Relaxed crystal structures

ZnZrO3 (R3m), relaxed in r2SCAN:
{"group": "R3m", "cell": {"a": 3.441, "c": 17.411}, "sites": [["Zn", "3a", 0, 0, 0], ["Zr", "3a", 0, 0, 0.4894], ["O", "3a", 0, 0, 0.1252], ["O", "3a", 0, 0, 0.3629], ["O", "3a", 0, 0, 0.8862]]}

ZnZrO3 (Pc), relaxed in r2SCAN:
{"group": "Pc", "cell": {"a": 33.227, "b": 5.35, "c": 5.262, "beta": 94.63}, "sites": [["Zr", "2a", 0.0415, 0.2005, 0.691], ["Zr", "2a", 0.1086, 0.2932, 0.2415], ["Zr", "2a", 0.1926, 0.207, 0.6233], ["Zr", "2a", 0.2605, 0.2928, 0.1692], ["Zr", "2a", 0.3446, 0.2073, 0.5505], ["Zr", "2a", 0.4125, 0.2931, 0.0965], ["Zr", "2a", 0.4965, 0.2071, 0.4787], ["Zr", "2a", 0.5633, 0.3, 0.0294], ["O", "2a", 0.0157, 0.1194, 0.3177], ["O", "2a", 0.0659, 0.5153, 0.4539], ["O", "2a", 0.0842, 0.9883, 0.4827], ["O", "2a", 0.1386, 0.4005, 0.607], ["O", "2a", 0.1623, 0.1003, 0.2569], ["O", "2a", 0.2185, 0.5102, 0.3803], ["O", "2a", 0.2343, 0.9902, 0.4124], ["O", "2a", 0.2909, 0.4023, 0.5334], ["O", "2a", 0.314, 0.0974, 0.1863], ["O", "2a", 0.3705, 0.5096, 0.307], ["O", "2a", 0.3863, 0.9895, 0.3394], ["O", "2a", 0.4425, 0.3996, 0.4626], ["O", "2a", 0.4663, 0.0984, 0.1136], ["O", "2a", 0.5202, 0.508, 0.2339], ["O", "2a", 0.5391, 0.9827, 0.2686], ["O", "2a", 0.5877, 0.3834, 0.4129], ["O", "2a", 0.626, 0.1635, 0.0427], ["Zn", "2a", 0.6334, 0.1737, 0.4332], ["O", "2a", 0.6811, 0.3312, 0.5923], ["Zn", "2a", 0.6772, 0.3251, 0.9637], ["O", "2a", 0.728, 0.1737, 0.1133], ["Zn", "2a", 0.7303, 0.1718, 0.4884], ["O", "2a", 0.7796, 0.3265, 0.6421], ["Zn", "2a", 0.7784, 0.3277, 0.0157], ["O", "2a", 0.8282, 0.1734, 0.1674], ["Zn", "2a", 0.8298, 0.1724, 0.5425], ["O", "2a", 0.8798, 0.327, 0.6929], ["Zn", "2a", 0.878, 0.3274, 0.0661], ["O", "2a", 0.9268, 0.1685, 0.2213], ["Zn", "2a", 0.9307, 0.1762, 0.5968], ["O", "2a", 0.9814, 0.3395, 0.7472], ["Zn", "2a", 0.9768, 0.3157, 0.1193]]}

ZnZrO3 (C2/m), relaxed in r2SCAN:
{"group": "C2/m", "cell": {"a": 13.006, "b": 3.275, "c": 6.086, "beta": 104.59}, "sites": [["Zn", "4i", 0.0867, 0, 0.7703], ["Zr", "4i", 0.3479, 0, 0.7054], ["O", "4i", 0.162, 0, 0.0975], ["O", "4i", 0.4961, 0, 0.2563], ["O", "4i", 0.826, 0, 0.4513]]}

ZnZrO3 (Pca21), relaxed in r2SCAN:
{"group": "Pca2_1", "cell": {"a": 5.434, "b": 8.025, "c": 5.179}, "sites": [["Zr", "4a", 0.4518, 0.3621, 0.668], ["Zn", "4a", 0.564, 0.0869, 0.1385], ["O", "4a", 0.3644, 0.2506, 0.3093], ["O", "4a", 0.7529, 0.4582, 0.4285], ["O", "4a", 0.5971, 0.1206, 0.7602]]}

ZnZrO3 (P21), relaxed in r2SCAN:
{"group": "P2_1", "cell": {"a": 33.507, "b": 5.18, "c": 5.422, "beta": 94.11}, "sites": [["Zn", "2a", 0.0257, 0.632, 0.4327], ["Zn", "2a", 0.0256, 0.1323, 0.0892], ["Zn", "2a", 0.0729, 0.1302, 0.6104], ["Zn", "2a", 0.0734, 0.6302, 0.9541], ["Zn", "2a", 0.1256, 0.6334, 0.4795], ["Zn", "2a", 0.1261, 0.1332, 0.1283], ["Zn", "2a", 0.1704, 0.1339, 0.6372], ["Zn", "2a", 0.1713, 0.6255, 0.0094], ["Zr", "2a", 0.2345, 0.6589, 0.5577], ["Zr", "2a", 0.2363, 0.1507, 0.1408], ["Zr", "2a", 0.306, 0.2161, 0.6534], ["Zr", "2a", 0.3064, 0.658, 0.1346], ["Zr", "2a", 0.3898, 0.1467, 0.0276], ["Zr", "2a", 0.3889, 0.723, 0.5274], ["Zr", "2a", 0.4581, 0.2275, 0.5637], ["Zr", "2a", 0.4582, 0.6454, 0.0641], ["O", "2a", 0.0238, 0.2522, 0.4317], ["O", "2a", 0.0242, 0.752, 0.0886], ["O", "2a", 0.0754, 0.7506, 0.6117], ["O", "2a", 0.0754, 0.2502, 0.9545], ["O", "2a", 0.1209, 0.2554, 0.4675], ["O", "2a", 0.1222, 0.754, 0.1356], ["O", "2a", 0.1765, 0.7551, 0.6687], ["O", "2a", 0.1766, 0.2489, 0.9821], ["O", "2a", 0.2079, 0.3062, 0.4536], ["O", "2a", 0.2105, 0.8017, 0.2158], ["O", "2a", 0.2619, 0.4313, 0.8518], ["O", "2a", 0.2776, 0.9264, 0.4125], ["O", "2a", 0.2728, 0.9325, 0.903], ["O", "2a", 0.2723, 0.4209, 0.3426], ["O", "2a", 0.3384, 0.3775, 0.9748], ["O", "2a", 0.3408, 0.49, 0.4816], ["O", "2a", 0.3553, -0.0157, 0.71], ["O", "2a", 0.3559, 0.8851, 0.2041], ["O", "2a", 0.4167, 0.4396, 0.7734], ["O", "2a", 0.4167, 0.4328, 0.2714], ["O", "2a", 0.4308, 0.9321, 0.8189], ["O", "2a", 0.4309, 0.9421, 0.3172], ["O", "2a", 0.4909, 0.3719, 0.8947], ["O", "2a", 0.4909, 0.5007, 0.3949]]}

ZnZrO3 (Pca21), relaxed in r2SCAN:
{"group": "Pca2_1", "cell": {"a": 5.355, "b": 33.074, "c": 5.206}, "sites": [["Zn", "4a", 0.0664, 0.1738, 0], ["Zn", "4a", 0.0736, 0.8725, 0.0029], ["Zn", "4a", 0.0771, 0.0745, 0], ["Zn", "4a", 0.0772, 0.9741, 0.0017], ["Zr", "4a", 0.0376, 0.4594, 0.9023], ["Zr", "4a", 0.0421, 0.3066, 0.0523], ["Zr", "4a", 0.0413, 0.6092, 0.8929], ["Zr", "4a", 0.0485, 0.7609, 0.0362], ["O", "4a", 0.0762, 0.0764, 0.6222], ["O", "4a", 0.0759, 0.9755, 0.6238], ["O", "4a", 0.0806, 0.8761, 0.6258], ["O", "4a", 0.0881, 0.1788, 0.6222], ["O", "4a", 0.128, 0.4881, 0.2768], ["O", "4a", 0.1288, 0.7864, 0.6727], ["O", "4a", 0.1431, 0.6391, 0.5342], ["O", "4a", 0.1451, 0.3364, 0.4096], ["O", "4a", 0.2328, 0.4175, 0.6464], ["O", "4a", 0.2346, 0.2639, 0.7879], ["O", "4a", 0.2385, 0.7179, 0.3044], ["O", "4a", 0.2441, 0.5676, 0.1545]]}

ZnZrO3 (P63mc), relaxed in r2SCAN:
{"group": "P6_3mc", "cell": {"a": 3.452, "c": 11.507}, "sites": [["Zn", "2b", "1/3", "2/3", 0], ["Zr", "2a", 0, 0, 0.2344], ["O", "2a", 0, 0, 0.0425], ["O", "2b", "1/3", "2/3", 0.1874], ["O", "2b", "1/3", "2/3", 0.8284]]}
